Relaxed surfaces of BeCO3 (I41/acd)

Miller indices refer to the conventional cell with roughly a = 8.6 Å, c = 10.9 Å. A slab's termination, or an adsorbate's site, needn't be the most stable one. Unless it was free, the lattice is the bulk crystal's, which may come from another functional.

A (101) slab (16 Be, 16 C and 48 O atoms), relaxed in r2SCAN+rVV10:
80
Lattice="8.2318 0 0 3.7923 7.3063 0 0 0 26.2119" pbc="T T F"
O 1.703 0.914 6.677
O 8.842 6.082 7.343
O 3.533 1.932 7.489
C 2.421 1.374 7.607
O 7.621 1.797 7.607
Be 0.513 0.697 7.738
O 5.523 5.522 7.895
Be 6.49 4.335 8.084
O 3.611 6.596 8.143
O 5.805 2.921 8.16
C 4.279 5.458 8.152
C 6.563 1.828 8.283
O 3.653 4.409 8.427
C 8.704 5.461 8.367
Be 4.196 2.894 8.547
O 7.882 4.47 8.592
O 1.814 1.238 8.802
O 6.16 0.942 9.071
Be 10.617 6.799 9.285
O 9.456 5.728 9.462
O 3.804 2.382 10.073
Be 2.582 1.265 10.239
O 11.491 6.79 10.64
O 7.092 7.179 10.55
O 5.47 3.585 10.879
Be 9.063 5.19 10.937
C 4.505 2.793 11.107
O 9.613 3.69 11.081
O 1.43 1.509 11.392
C 8.987 2.653 11.41
O 7.467 5.183 11.402
C 6.784 6.315 11.414
O 7.775 2.593 11.753
C 10.958 6.663 11.779
Be 6.724 3.795 11.88
O 9.821 6.16 11.998
O 4.174 2.373 12.25
O 5.877 6.429 12.282
Be 1.155 0.39 12.574
O 11.653 7.094 12.808
O 6.105 3.697 13.404
Be 4.579 3.094 13.638
O 3.649 4.361 13.93
O 1.56 1.111 13.962
O 7.937 4.63 14.214
Be 11.034 6.995 14.331
C 6.8 4.127 14.433
O 6.191 0.891 14.459
C 4.979 0.831 14.802
O 4.304 1.975 14.82
C 2.743 4.475 14.798
O 10.291 5.608 14.81
C 1.229 0.691 15.105
O 8.145 7.1 15.131
Be 8.695 5.6 15.275
O 4.056 7.206 15.332
O 6.267 4.001 15.572
O 2.434 3.611 15.661
Be 3.152 2.219 15.973
O 1.93 1.102 16.139
O 8.302 5.063 16.75
Be 7.141 3.991 16.927
O 7.806 2.542 17.141
O 3.92 2.246 17.41
O 9.876 6.32 17.62
Be 1.538 0.59 17.665
C 9.054 5.33 17.845
O 5.873 6.382 17.785
C 7.403 1.656 17.928
O 8.161 0.563 18.052
O 5.915 4.194 18.068
C 5.247 5.332 18.06
Be 11.268 6.455 18.128
O 4.003 5.268 18.317
Be 5.221 2.787 18.474
O 6.345 1.687 18.605
C 3.313 2.11 18.605
O 2.201 1.552 18.723
O 8.916 4.708 18.869
O 4.031 2.57 19.535

A (112) slab (24 Be, 24 C and 72 O atoms), relaxed in r2SCAN+rVV10:
120
Lattice="8.2318 0 0 0 12.0905 0 0 0 27.3048" pbc="T T F"
O 8.185 1.746 6.748
O 4.069 4.299 6.748
O 1.934 2.754 7.076
O 6.05 3.291 7.076
C 0.747 2.501 7.37
C 4.863 3.544 7.37
Be 7.014 2.268 7.741
Be 2.898 3.777 7.741
O 4.257 2.985 8.431
O 0.141 3.06 8.431
O 3.371 0.034 8.488
O 7.487 6.011 8.488
O 6.235 1.279 8.798
O 2.119 4.766 8.798
O 8.116 0.189 9.213
O 4 5.856 9.213
C 6.884 0.367 9.48
Be 4.902 2.027 9.542
Be 0.786 4.018 9.542
C 2.768 5.678 9.48
C 3.108 0.254 9.642
C 7.224 5.791 9.642
Be 4.935 6.764 10.038
Be 0.819 11.372 10.038
O 3.762 1.216 10.344
O 7.878 4.829 10.344
O 2.142 6.302 10.376
O 6.338 6.408 10.385
O 2.222 11.727 10.385
O 6.258 11.833 10.376
O 5.703 2.901 10.646
O 1.587 3.145 10.646
O 4.181 7.879 10.871
O 1.758 8.845 10.876
O 5.874 9.29 10.876
O 0.065 10.257 10.871
Be 2.603 7.549 11.265
Be 6.719 10.587 11.265
C 4.868 8.848 11.48
C 0.752 9.288 11.48
C 1.147 2.769 11.766
C 5.262 3.276 11.766
Be 3.399 1.517 11.899
Be 7.515 4.528 11.899
O 4.222 2.841 12.332
O 0.106 3.205 12.332
O 1.835 1.835 12.392
O 5.951 4.21 12.392
O 0.329 8.907 12.599
O 4.445 9.229 12.599
O 3.886 0.259 12.782
O 8.002 5.786 12.782
O 2.303 7.177 12.832
O 6.419 10.959 12.832
O 8.217 0.142 12.958
O 4.101 5.903 12.958
C 2.996 6.245 13.468
C 7.112 11.891 13.468
Be 1.133 1.04 13.652
Be 5.248 5.005 13.652
Be 1.133 7.987 13.652
Be 5.248 10.148 13.652
C 7.501 6.245 13.837
C 3.385 11.891 13.837
O 2.28 0.142 14.347
O 6.396 5.903 14.347
O 6.611 0.259 14.523
O 2.495 5.786 14.523
O 8.194 7.177 14.473
O 4.078 10.959 14.473
O 1.936 8.907 14.705
O 6.052 9.229 14.705
O 0.43 1.835 14.912
O 4.546 4.21 14.912
O 6.275 2.841 14.973
O 2.159 3.205 14.973
Be 7.098 1.517 15.406
Be 2.982 4.528 15.406
C 1.119 2.769 15.539
C 5.234 3.276 15.539
C 5.629 8.848 15.825
C 1.513 9.288 15.825
Be 7.894 7.549 16.04
Be 3.778 10.587 16.04
O 6.316 7.879 16.434
O 0.507 8.845 16.429
O 4.623 9.29 16.429
O 2.2 10.257 16.434
O 4.794 2.901 16.659
O 0.678 3.145 16.659
O 0.123 6.302 16.929
O 4.159 6.408 16.92
O 0.043 11.727 16.92
O 4.239 11.833 16.929
O 6.735 1.216 16.961
O 2.619 4.829 16.961
Be 5.562 6.764 17.266
Be 1.446 11.372 17.266
C 7.389 0.254 17.663
C 3.273 5.791 17.663
C 3.613 0.367 17.825
Be 5.595 2.027 17.762
Be 1.479 4.018 17.762
C 7.729 5.678 17.825
O 2.381 0.189 18.092
O 6.497 5.856 18.092
O 4.262 1.279 18.507
O 0.146 4.766 18.507
O 7.125 0.034 18.817
O 3.01 6.011 18.817
O 6.24 2.985 18.874
O 2.124 3.06 18.874
Be 3.483 2.268 19.564
Be 7.599 3.777 19.564
C 1.518 2.501 19.935
C 5.634 3.544 19.935
O 0.331 2.754 20.229
O 4.447 3.291 20.229
O 2.312 1.746 20.557
O 6.428 4.299 20.557

A (213) slab (32 Be, 32 C and 96 O atoms), relaxed in r2SCAN+rVV10 with the first 72 atoms held:
160
Lattice="8.2318 0 0 -3.7923 18.5942 0 0 0 26.0639" pbc="T T F"
O -0.597 8.161 10.789
O -2.539 17.099 10.827
O 1.577 17.388 10.761
O 3.719 15.362 10.914
O 3.782 8.154 11.04
O 1.951 14.062 11.099
O 2.015 6.854 11.224
O 0.041 5.117 11.312
O -1.901 14.055 11.35
O 4.157 4.828 11.377
Be 4.925 9.182 11.505
C 2.699 7.903 11.635
Be 3.046 0.406 11.71
C -2.977 17.714 11.837
C -1.081 7.971 11.938
C 1.139 17.268 11.938
O 6.131 3.222 12.046
O 0.119 12.519 12.046
O 1.499 0.168 12.248
O 3.519 1.855 12.216
Be 0.809 6.233 12.172
O -2.275 11.606 12.319
O -0.334 1.969 12.439
O 6.067 8.455 12.367
O 1.84 11.196 12.412
Be -1.428 12.965 12.43
Be 3.369 16.052 12.377
O 0.101 17.822 12.395
O 4.217 17.411 12.488
Be 4.925 4.19 12.635
O 2.215 8.569 12.591
O 4.234 10.255 12.558
O -0.397 7.202 12.761
O 1.823 16.499 12.761
C 6.815 2.452 12.869
C 0.803 11.749 12.869
C 4.919 11.304 12.969
Be 2.688 10.017 13.097
C 3.035 2.521 13.171
Be 0.809 1.242 13.302
O 1.577 5.596 13.429
O 5.693 5.307 13.495
O 3.843 14.963 13.457
O 3.719 3.569 13.583
O -0.01 14.956 13.708
O 1.951 2.269 13.767
O -1.778 13.656 13.892
O 6.331 2.262 14.018
O 0.364 11.629 14.045
O 4.48 11.918 13.98
Be 1.133 15.983 14.173
C -1.093 14.704 14.304
Be -0.747 7.208 14.378
C 5.254 5.922 14.505
C 1.139 5.476 14.606
C 3.358 14.773 14.606
O 0.119 0.726 14.714
O 2.338 10.023 14.714
Be 5.248 13.035 14.84
O 5.939 6.97 14.917
O -0.273 8.656 14.884
Be 3.369 4.26 15.045
O 2.275 15.256 15.035
O 2.164 18.408 14.987
Be 6.804 1.173 15.098
O 0.101 6.029 15.063
O 4.106 8.771 15.107
O -1.952 17.998 15.08
O 4.217 5.619 15.156
O 0.442 17.057 15.226
Be 1.133 10.992 15.303
O -1.577 15.371 15.259
O 4.03 17.59 6.749
O -0.071 15.121 7.273
O -2.235 16.644 7.271
O 1.907 16.17 7.433
C -3.412 16.978 7.515
C 0.709 15.987 7.75
Be 2.855 17.34 7.831
O 2.976 0.937 8.015
Be -1.268 15.789 8.141
O 5.633 10.983 8.311
O 2.068 18.556 8.611
O 7.738 1.114 8.708
O 1.54 9.911 8.693
O 0.1 16.74 8.673
O 4.219 16.677 8.684
C 6.517 1.009 9.057
C 2.736 1.036 9.192
Be 0.483 2.133 9.317
C 5.076 10.62 9.314
C 0.968 10.741 9.35
O 3.964 5.752 9.415
Be 3.055 12.136 9.438
O -2.056 15.082 9.393
Be 0.75 17.958 9.505
O 1.529 11.972 9.609
O 3.552 13.611 9.588
O 1.856 1.811 9.762
O 5.929 1.823 9.815
O 5.745 4.486 9.796
O 3.938 10.987 9.794
O -0.295 13.834 9.807
O -0.189 3.412 9.945
O 1.66 4.629 9.859
O -0.198 10.668 9.902
Be -1.071 9.459 10.032
Be 4.918 15.992 9.962
O 3.414 0.315 10.115
O 5.644 9.669 10.135
C 4.67 5.015 10.17
C -1.389 14.283 10.218
Be 2.687 5.728 10.306
Be 6.447 3.235 10.419
C 0.536 4.428 10.39
C 3.039 14.308 10.517
Be 0.8 13.018 10.617
O 1.83 4.708 15.423
O 4.056 14.024 15.436
C 1.042 18.193 15.516
C -3.07 18.423 15.471
C 3.062 9.357 15.636
Be 5.331 8.2 15.696
C -0.764 9.337 15.829
Be -1.109 16.828 15.794
O 3.712 3.113 16.149
O 1.892 12.158 16.099
O -0.133 10.425 16.214
O -2.242 12.405 16.162
O 4.239 0.391 16.302
O -0.083 3.175 16.384
O 6.381 9.067 16.423
O 6.332 1.945 16.487
O -3.669 18.067 16.524
Be 1.165 3.942 16.652
Be 4.786 1.795 16.804
C 6.908 3.158 16.763
O 2.727 9.326 16.798
Be -0.88 11.651 17.005
C 1.358 12.878 16.973
Be 3.687 14.063 17.05
O 6.282 4.059 17.265
C 3.26 3.035 17.404
C 5.476 12.287 17.405
O 0.175 12.763 17.395
O -1.589 16.767 17.357
O 2.094 13.841 17.501
O 4.039 15.567 17.55
Be -3.135 17.008 17.587
O 2.186 3.611 17.754
O 4.443 12.883 17.765
O 0.278 15.735 17.848
O 3.964 2.282 18.12
O -2.023 11.55 18.124
C -0.971 15.846 18.172
Be 1.487 15.03 18.359
C 3.592 16.145 18.672
O -1.576 15.257 19.029
O 4.283 17.142 18.994
O 2.54 15.735 19.243

A (213) slab (32 Be, 32 C and 96 O atoms), relaxed in r2SCAN+rVV10 with the first 82 atoms held:
160
Lattice="8.2318 0 0 -3.7923 18.5942 0 0 0 27.4747" pbc="T T F"
O 3.782 8.154 11.04
O 1.951 14.062 11.099
O 2.015 6.854 11.224
O 0.041 5.117 11.312
O -1.901 14.055 11.35
O 4.157 4.828 11.377
Be 4.925 9.182 11.505
C 2.699 7.903 11.635
Be 3.046 0.406 11.71
C -2.977 17.714 11.837
C -1.081 7.971 11.938
C 1.139 17.268 11.938
O 6.131 3.222 12.046
O 0.119 12.519 12.046
O 1.499 0.168 12.248
O 3.519 1.855 12.216
Be 0.809 6.233 12.172
O -2.275 11.606 12.319
O -0.334 1.969 12.439
O 6.067 8.455 12.367
O 1.84 11.196 12.412
Be -1.428 12.965 12.43
Be 3.369 16.052 12.377
O 0.101 17.822 12.395
O 4.217 17.411 12.488
Be 4.925 4.19 12.635
O 2.215 8.569 12.591
O 4.234 10.255 12.558
O -0.397 7.202 12.761
O 1.823 16.499 12.761
C 6.815 2.452 12.869
C 0.803 11.749 12.869
C 4.919 11.304 12.969
Be 2.688 10.017 13.097
C 3.035 2.521 13.171
Be 0.809 1.242 13.302
O 1.577 5.596 13.429
O 5.693 5.307 13.495
O 3.843 14.963 13.457
O 3.719 3.569 13.583
O -0.01 14.956 13.708
O 1.951 2.269 13.767
O -1.778 13.656 13.892
O 6.331 2.262 14.018
O 0.364 11.629 14.045
O 4.48 11.918 13.98
Be 1.133 15.983 14.173
C -1.093 14.704 14.303
Be -0.747 7.208 14.378
C 5.254 5.922 14.505
C 1.139 5.476 14.606
C 3.358 14.773 14.606
O 0.119 0.726 14.714
O 2.338 10.023 14.714
Be 5.248 13.035 14.84
O 5.939 6.97 14.917
O -0.273 8.656 14.884
Be 3.369 4.26 15.045
O 2.275 15.256 15.035
O 2.164 18.408 14.987
Be 6.804 1.173 15.098
O 0.101 6.029 15.063
O 4.106 8.771 15.107
O -1.952 17.998 15.08
O 4.217 5.619 15.156
O 0.442 17.057 15.226
Be 1.133 10.992 15.303
O -1.577 15.371 15.259
O 1.823 4.706 15.429
O 4.043 14.004 15.429
C 3.023 9.254 15.537
C -2.989 18.551 15.537
C 1.126 18.105 15.638
C -0.758 9.322 15.839
Be -1.104 16.819 15.765
Be 5.248 8.044 15.97
O 3.843 3.17 16.125
O -2.215 12.398 16.097
O 1.901 12.108 16.163
O -0.073 10.371 16.251
O -0.01 3.163 16.376
O -1.841 9.071 16.435
O 4.035 17.605 6.73
O -0.085 15.133 7.264
O -2.229 16.676 7.281
O 1.885 16.206 7.379
C -3.412 17.004 7.511
C 0.705 15.996 7.733
Be 2.852 17.351 7.807
O 2.978 0.915 8.013
Be -1.267 15.814 8.142
O 2.065 18.557 8.608
O 7.729 1.128 8.681
O 0.11 16.723 8.69
O 4.209 16.708 8.67
C 6.516 1.012 9.05
C 2.736 1.015 9.19
Be 0.482 2.128 9.31
O 3.966 5.757 9.426
O 3.402 13.768 9.406
O -2.069 15.077 9.389
Be 0.763 17.951 9.512
O 1.847 1.78 9.759
O 5.934 1.818 9.822
O 5.747 4.475 9.79
O -0.331 13.776 9.785
O 1.705 4.57 9.935
O -0.18 3.404 9.951
Be 4.864 16.006 9.965
O 3.423 0.306 10.116
C 4.683 5.015 10.163
C -1.428 14.273 10.199
Be 6.458 3.229 10.421
C 0.553 4.407 10.42
Be 2.732 5.665 10.395
C 3.014 14.346 10.393
O -0.648 8.166 10.803
Be 0.71 13.318 10.821
O -2.548 17.103 10.823
O 1.588 17.379 10.768
O 3.697 15.4 10.904
O 6.476 1.825 16.571
O 4.489 0.122 16.652
Be 1.231 3.907 16.653
O 2.59 9.059 16.671
O -3.439 18.44 16.707
C 7.16 2.879 17.081
Be -0.791 11.56 17.08
C 1.388 12.819 17.055
Be 3.715 13.996 17.053
C 3.369 2.952 17.276
C 5.491 12.21 17.312
O -1.481 16.919 17.358
Be 5.309 1.219 17.509
O 0.237 12.655 17.539
O 2.121 13.821 17.524
O 2.273 3.449 17.689
O 4.427 12.75 17.685
O 0.094 15.446 17.716
O 4.239 15.407 17.653
O -2.024 11.468 18.049
Be -2.614 17.868 17.962
O 4.01 2.148 18.086
O 6.772 3.457 18.069
Be 1.459 15.098 18.165
C -0.795 16.21 18.284
C 3.658 16.213 18.425
O 1.832 0.502 18.785
O 5.964 0.518 18.805
O 2.444 16.097 18.793
O 4.316 17.262 18.867
Be 3.208 1.411 19.333
O -1.036 16.31 19.462
C 1.236 1.229 19.741
Be 3.529 18.468 19.668
C 5.354 0.222 19.964
O 0.056 1.019 20.096
O 4.17 0.549 20.194
O 2.027 2.092 20.211
O 2.346 18.214 20.745

A (101) slab (24 Be, 24 C and 72 O atoms), relaxed in r2SCAN+rVV10 with the first 48 atoms held:
120
Lattice="8.2318 0 0 3.7923 7.3063 0 0 0 33.0019" pbc="T T F"
O 5.79 6.316 12.125
O 4.111 2.549 12.291
Be 1.15 0.315 12.518
O 11.627 7.065 12.712
O 6.131 3.725 13.5
Be 4.584 3.169 13.694
O 1.623 0.935 13.921
O 3.737 4.475 14.087
O 6.002 0.849 14.157
Be 10.937 7.029 14.215
O 7.853 4.823 14.324
C 6.815 4.141 14.547
C 4.919 0.866 14.803
O 4.234 1.992 14.803
C 2.699 4.519 14.803
O 10.247 5.645 14.803
C 1.139 0.692 15.06
O 0.055 0.085 15.283
Be 8.7 5.67 15.392
O 8.227 7.203 15.45
O 2.261 3.578 15.52
O 6.376 3.823 15.686
Be 3.029 2.224 15.913
O 1.823 1.108 16.107
O 8.35 5.074 16.895
Be 7.145 3.958 17.089
O 3.797 2.359 17.316
O 7.913 2.604 17.482
Be 1.473 0.511 17.61
O 5.739 6.285 17.552
O 10.118 6.097 17.719
C 9.035 5.49 17.942
O 8.159 0.536 18.198
C 7.474 1.662 18.198
O 5.939 4.189 18.198
C 5.254 5.316 18.198
C 3.358 2.041 18.455
O 2.321 1.359 18.678
O 4.171 5.332 18.845
Be 11.261 6.459 18.787
O 6.437 1.707 18.915
O 8.551 5.247 19.081
Be 5.589 3.012 19.308
O 4.043 2.456 19.502
O 10.57 6.423 20.29
Be 9.024 5.867 20.484
O 6.062 3.632 20.711
O 8.176 7.172 20.877
O 1.738 0.957 6.664
O 8.905 6.074 7.227
O 3.56 1.964 7.501
C 2.457 1.388 7.61
O 7.663 1.819 7.599
Be 0.543 0.705 7.703
O 5.529 5.517 7.763
Be 6.502 4.341 7.973
O 5.83 2.931 8.127
C 4.302 5.464 8.097
O 3.63 6.598 8.067
C 6.583 1.836 8.24
C 8.73 5.464 8.253
O 3.701 4.429 8.468
O 7.889 4.494 8.472
Be 4.235 2.905 8.569
O 1.865 1.199 8.801
O 6.15 0.928 8.984
Be 10.619 6.794 9.191
O 9.46 5.724 9.363
O 3.856 2.389 10.1
Be 2.631 1.26 10.243
O 11.48 6.802 10.544
O 7.172 7.188 10.586
Be 9.069 5.132 10.814
O 5.599 3.481 10.909
O 9.572 3.611 10.87
C 4.544 2.819 11.14
O 1.456 1.477 11.383
C 9.021 2.621 11.408
O 7.495 5.15 11.368
C 6.793 6.267 11.361
C 10.962 6.609 11.679
O 9.87 6.02 11.902
O 7.888 2.615 11.967
Be 6.785 3.781 11.97
Be 3.388 2.401 21.031
O 2.285 3.567 21.035
O 0.303 0.162 21.1
C 11.235 6.878 21.323
O 2.678 1.032 21.634
C 9.385 3.561 21.593
O 8.717 4.704 21.619
C 7.173 7.221 21.641
C 5.629 3.362 21.862
O 8.833 2.57 22.132
O 4.574 2.701 22.093
Be 1.104 1.05 22.188
O 6.794 6.3 22.416
O 10.718 6.685 22.458
Be 7.542 4.922 22.759
O 6.317 3.793 22.902
O 0.713 0.458 23.639
Be 11.579 6.694 23.811
O 4.024 5.253 24.018
O 8.308 4.983 24.201
Be 5.938 3.277 24.433
O 2.285 1.688 24.53
O 6.472 1.753 24.533
C 1.443 0.718 24.748
C 3.591 4.346 24.761
C 5.871 0.717 24.905
O 4.343 3.251 24.875
O 10.336 6.89 24.935
Be 3.671 1.841 25.029
O 4.645 0.665 25.238
Be 9.631 5.477 25.299
O 2.51 4.363 25.403
C 7.717 4.794 25.392
O 6.613 4.218 25.5
O 1.268 0.107 25.775
O 8.435 5.225 26.338
